Relaxed structures from a DFT study of one Mo atom on free-standing pristine monolayer 1H-MoS2, at 2% biaxial tension

They can include metastable forms and reference structures, such as a clean host or a free molecule. Learned potentials proposed many of the starting structures, and made any amorphous part.

A slab (Mo28S54, net moment 2 μB), relaxed in r2SCAN+rVV10:
82
Lattice="14.5613 8.407 0 -14.5613 8.407 0 0 0 17" pbc="T T F"
S -0.005 14.563 5.892
Mo -0.004 15.748 7.645
S -3.244 3.727 7.928
S -0.004 3.73 7.93
S 3.236 3.727 7.929
S 6.473 3.74 7.938
S -1.623 6.549 7.914
S 1.615 6.549 7.914
S -4.859 6.551 7.928
S 4.851 6.551 7.928
S -13.009 9.274 7.899
S -6.478 9.346 7.941
S 6.47 9.346 7.941
S 13.001 9.274 7.899
S -3.236 9.371 7.923
S -0.004 9.375 7.912
S 3.228 9.371 7.923
S 8.08 12.147 7.938
S -1.604 12.228 7.934
S 1.596 12.228 7.934
S -11.33 6.546 8.01
S -8.101 6.545 7.957
S 8.093 6.545 7.957
S 11.322 6.546 8.01
S -9.703 9.323 7.958
S 9.695 9.323 7.958
S -4.857 12.154 7.95
S 4.849 12.155 7.95
Mo -0.004 7.491 9.445
Mo -0.004 1.868 9.482
Mo -8.087 4.673 9.487
Mo -4.855 4.678 9.462
Mo -1.623 4.675 9.453
Mo 1.615 4.675 9.453
Mo 4.847 4.678 9.462
Mo 8.079 4.673 9.487
Mo -9.695 7.473 9.524
Mo -6.469 7.478 9.477
Mo -3.233 7.49 9.454
Mo 3.225 7.49 9.454
Mo 6.461 7.478 9.477
Mo 9.687 7.473 9.524
Mo -11.328 10.265 9.472
Mo -8.094 10.282 9.48
Mo -4.858 10.282 9.472
Mo -1.609 10.313 9.454
Mo 1.601 10.313 9.454
Mo 4.85 10.282 9.472
Mo 8.086 10.282 9.48
Mo 11.32 10.265 9.471
Mo -3.244 13.079 9.499
Mo 3.236 13.079 9.499
Mo -0.004 13.197 9.458
Mo -12.864 7.506 9.617
Mo 12.856 7.506 9.617
S -6.463 3.745 11.013
S -3.242 3.74 10.994
S 3.235 3.741 10.994
S 6.455 3.745 11.013
S -0.004 3.756 10.995
S -8.063 6.536 11.033
S -4.839 6.549 11
S 4.831 6.549 11
S 8.055 6.536 11.033
S -1.616 6.553 10.984
S 1.608 6.553 10.984
S -6.471 9.346 11.013
S 6.463 9.346 11.013
S -9.713 9.364 11.028
S -3.22 9.361 10.993
S -0.004 9.364 10.983
S 3.212 9.361 10.992
S 9.705 9.364 11.028
S -4.866 12.131 11.022
S 4.858 12.131 11.022
S -1.584 12.182 10.995
S 1.576 12.182 10.995
S -1.633 1.001 11.059
S 1.625 1.001 11.059
S -3.307 14.891 11.108
S 3.299 14.891 11.108
S -0.004 14.987 11.06
